Relaxed structures from a DFT study of atomic Cl adsorbed on Al-terminated RuAl(100)

They can include metastable forms and reference structures, such as a clean host or a free molecule. Learned potentials proposed many of the starting structures, and made any amorphous part.

A slab (Al48ClRu36), relaxed in rev-vdW-DF2 with the first 48 atoms held:
85
Lattice="10.7907 0 0 -4.1503 9.9606 0 0 0 25" pbc="T T F"
Al 0 0 6
Al 4.15 0.83 6
Al 8.3 1.66 6
Al 1.66 2.49 6
Al 5.81 3.32 6
Al -0.83 4.15 6
Al 3.32 4.98 6
Al 7.471 5.81 6
Al 0.83 6.64 6
Al 4.98 7.471 6
Al -1.66 8.3 6
Al 2.49 9.131 6
Ru 2.075 0.415 7.496
Ru 6.225 1.245 7.496
Ru -0.415 2.075 7.496
Ru 3.735 2.905 7.496
Ru 7.886 3.735 7.496
Ru 1.245 4.565 7.496
Ru 5.395 5.395 7.496
Ru -1.245 6.225 7.496
Ru 2.905 7.056 7.496
Ru 7.055 7.886 7.496
Ru 0.415 8.716 7.496
Ru 4.565 9.546 7.496
Al 0 0 8.993
Al 4.15 0.83 8.993
Al 8.3 1.66 8.993
Al 1.66 2.49 8.993
Al 5.81 3.32 8.993
Al -0.83 4.15 8.993
Al 3.32 4.98 8.993
Al 7.471 5.81 8.993
Al 0.83 6.64 8.993
Al 4.98 7.471 8.993
Al -1.66 8.3 8.993
Al 2.49 9.131 8.993
Ru 2.075 0.415 10.489
Ru 6.225 1.245 10.489
Ru -0.415 2.075 10.489
Ru 3.735 2.905 10.489
Ru 7.886 3.735 10.489
Ru 1.245 4.565 10.489
Ru 5.395 5.395 10.489
Ru -1.245 6.225 10.489
Ru 2.905 7.056 10.489
Ru 7.055 7.886 10.489
Ru 0.415 8.716 10.489
Ru 4.565 9.546 10.489
Al 0 0 11.968
Al 4.15 0.836 11.973
Al 8.3 1.661 11.969
Al 1.662 2.493 11.971
Al 5.812 3.319 11.972
Al -0.824 4.153 11.973
Al 3.32 4.981 11.986
Al 7.465 5.808 11.973
Al 0.829 6.641 11.972
Al 4.979 7.468 11.971
Al -1.659 8.3 11.969
Al 2.49 9.124 11.973
Ru 2.074 0.415 13.528
Ru 6.228 1.24 13.533
Ru -0.414 2.074 13.528
Ru 3.733 2.926 13.535
Ru 7.891 3.735 13.533
Ru 1.265 4.571 13.535
Ru 5.376 5.389 13.535
Ru -1.25 6.226 13.533
Ru 2.907 7.035 13.535
Ru 7.055 7.886 13.528
Ru 0.412 8.72 13.533
Ru 4.566 9.545 13.528
Al 0 0 14.797
Al 4.146 0.853 14.791
Al 8.301 1.66 14.798
Al 1.665 2.498 14.791
Al 5.808 3.322 14.794
Al -0.808 4.155 14.791
Al 7.448 5.805 14.791
Al 0.833 6.639 14.794
Al 4.975 7.463 14.791
Al -1.66 8.301 14.798
Al 2.494 9.108 14.791
Al 3.32 4.981 15.015
Cl 3.318 4.976 17.227

A slab (Al48ClRu36), relaxed in rev-vdW-DF2 with the first 48 atoms held:
85
Lattice="10.7907 0 0 -4.1503 9.9606 0 0 0 25" pbc="T T F"
Al 0 0 6
Al 4.15 0.83 6
Al 8.3 1.66 6
Al 1.66 2.49 6
Al 5.81 3.32 6
Al -0.83 4.15 6
Al 3.32 4.98 6
Al 7.471 5.81 6
Al 0.83 6.64 6
Al 4.98 7.471 6
Al -1.66 8.3 6
Al 2.49 9.131 6
Ru 2.075 0.415 7.496
Ru 6.225 1.245 7.496
Ru -0.415 2.075 7.496
Ru 3.735 2.905 7.496
Ru 7.886 3.735 7.496
Ru 1.245 4.565 7.496
Ru 5.395 5.395 7.496
Ru -1.245 6.225 7.496
Ru 2.905 7.056 7.496
Ru 7.055 7.886 7.496
Ru 0.415 8.716 7.496
Ru 4.565 9.546 7.496
Al 0 0 8.993
Al 4.15 0.83 8.993
Al 8.3 1.66 8.993
Al 1.66 2.49 8.993
Al 5.81 3.32 8.993
Al -0.83 4.15 8.993
Al 3.32 4.98 8.993
Al 7.471 5.81 8.993
Al 0.83 6.64 8.993
Al 4.98 7.471 8.993
Al -1.66 8.3 8.993
Al 2.49 9.131 8.993
Ru 2.075 0.415 10.489
Ru 6.225 1.245 10.489
Ru -0.415 2.075 10.489
Ru 3.735 2.905 10.489
Ru 7.886 3.735 10.489
Ru 1.245 4.565 10.489
Ru 5.395 5.395 10.489
Ru -1.245 6.225 10.489
Ru 2.905 7.056 10.489
Ru 7.055 7.886 10.489
Ru 0.415 8.716 10.489
Ru 4.565 9.546 10.489
Al 4.15 0.83 11.985
Al 8.297 1.662 11.965
Al 1.674 2.478 11.966
Al 5.801 3.326 11.98
Al -0.847 4.158 11.966
Al 3.338 4.968 11.976
Al 7.471 5.81 11.985
Al 0.812 6.652 11.976
Al 4.997 7.463 11.966
Al -1.651 8.294 11.98
Al 2.477 9.143 11.966
Al -4.147 9.958 11.965
Ru 2.076 0.412 13.529
Ru 6.224 1.248 13.529
Ru -0.417 2.072 13.521
Ru 7.882 3.735 13.529
Ru 1.244 4.564 13.459
Ru 2.906 7.056 13.459
Ru 7.059 7.886 13.529
Ru 4.568 9.549 13.521
Ru 3.729 2.927 13.58
Ru 5.372 5.393 13.58
Ru -1.222 6.228 13.58
Ru 0.421 8.693 13.58
Al 4.15 0.83 14.798
Al 8.296 1.663 14.794
Al 1.646 2.508 14.78
Al 5.815 3.317 14.818
Al -0.809 4.144 14.78
Al 7.471 5.81 14.798
Al 4.959 7.477 14.78
Al -1.665 8.304 14.818
Al 2.504 9.113 14.78
Al -4.146 9.958 14.794
Al 3.249 5.028 14.9
Al 0.901 6.593 14.9
Cl 2.075 5.811 16.95

A slab (Al48ClRu36), relaxed in rev-vdW-DF2 with the first 48 atoms held:
85
Lattice="10.7907 0 0 -4.1503 9.9606 0 0 0 25" pbc="T T F"
Al 0 0 6
Al 4.15 0.83 6
Al 8.3 1.66 6
Al 1.66 2.49 6
Al 5.81 3.32 6
Al -0.83 4.15 6
Al 3.32 4.98 6
Al 7.471 5.81 6
Al 0.83 6.64 6
Al 4.98 7.471 6
Al -1.66 8.3 6
Al 2.49 9.131 6
Ru 2.075 0.415 7.496
Ru 6.225 1.245 7.496
Ru -0.415 2.075 7.496
Ru 3.735 2.905 7.496
Ru 7.886 3.735 7.496
Ru 1.245 4.565 7.496
Ru 5.395 5.395 7.496
Ru -1.245 6.225 7.496
Ru 2.905 7.056 7.496
Ru 7.055 7.886 7.496
Ru 0.415 8.716 7.496
Ru 4.565 9.546 7.496
Al 0 0 8.993
Al 4.15 0.83 8.993
Al 8.3 1.66 8.993
Al 1.66 2.49 8.993
Al 5.81 3.32 8.993
Al -0.83 4.15 8.993
Al 3.32 4.98 8.993
Al 7.471 5.81 8.993
Al 0.83 6.64 8.993
Al 4.98 7.471 8.993
Al -1.66 8.3 8.993
Al 2.49 9.131 8.993
Ru 2.075 0.415 10.489
Ru 6.225 1.245 10.489
Ru -0.415 2.075 10.489
Ru 3.735 2.905 10.489
Ru 7.886 3.735 10.489
Ru 1.245 4.565 10.489
Ru 5.395 5.395 10.489
Ru -1.245 6.225 10.489
Ru 2.905 7.056 10.489
Ru 7.055 7.886 10.489
Ru 0.415 8.716 10.489
Ru 4.565 9.546 10.489
Al 4.157 0.833 11.973
Al 8.3 1.661 11.986
Al 1.654 2.487 11.973
Al 5.81 3.321 11.973
Al -0.832 4.147 11.971
Al 3.321 4.98 11.969
Al 7.471 5.803 11.973
Al 0.83 6.64 11.968
Al 4.981 7.477 11.973
Al -1.661 8.301 11.969
Al 2.492 9.134 11.971
Al -4.148 9.959 11.972
Ru 2.081 0.414 13.532
Ru 6.246 1.251 13.537
Ru -0.434 2.068 13.534
Ru 3.729 2.906 13.531
Ru 7.888 3.714 13.537
Ru 1.244 4.566 13.527
Ru 5.392 5.401 13.531
Ru -1.244 6.225 13.527
Ru 2.904 7.056 13.527
Ru 7.059 7.88 13.532
Ru 0.416 8.714 13.528
Ru 4.564 9.566 13.534
Al 10.788 0.002 14.793
Al 4.173 0.835 14.791
Al 1.638 2.485 14.79
Al 5.812 3.319 14.793
Al -0.835 4.142 14.791
Al 3.32 4.981 14.797
Al 7.474 5.788 14.791
Al 0.83 6.64 14.796
Al 4.977 7.493 14.79
Al -1.659 8.3 14.798
Al 2.496 9.138 14.791
Al 8.301 1.659 15.016
Cl 8.301 1.66 17.228
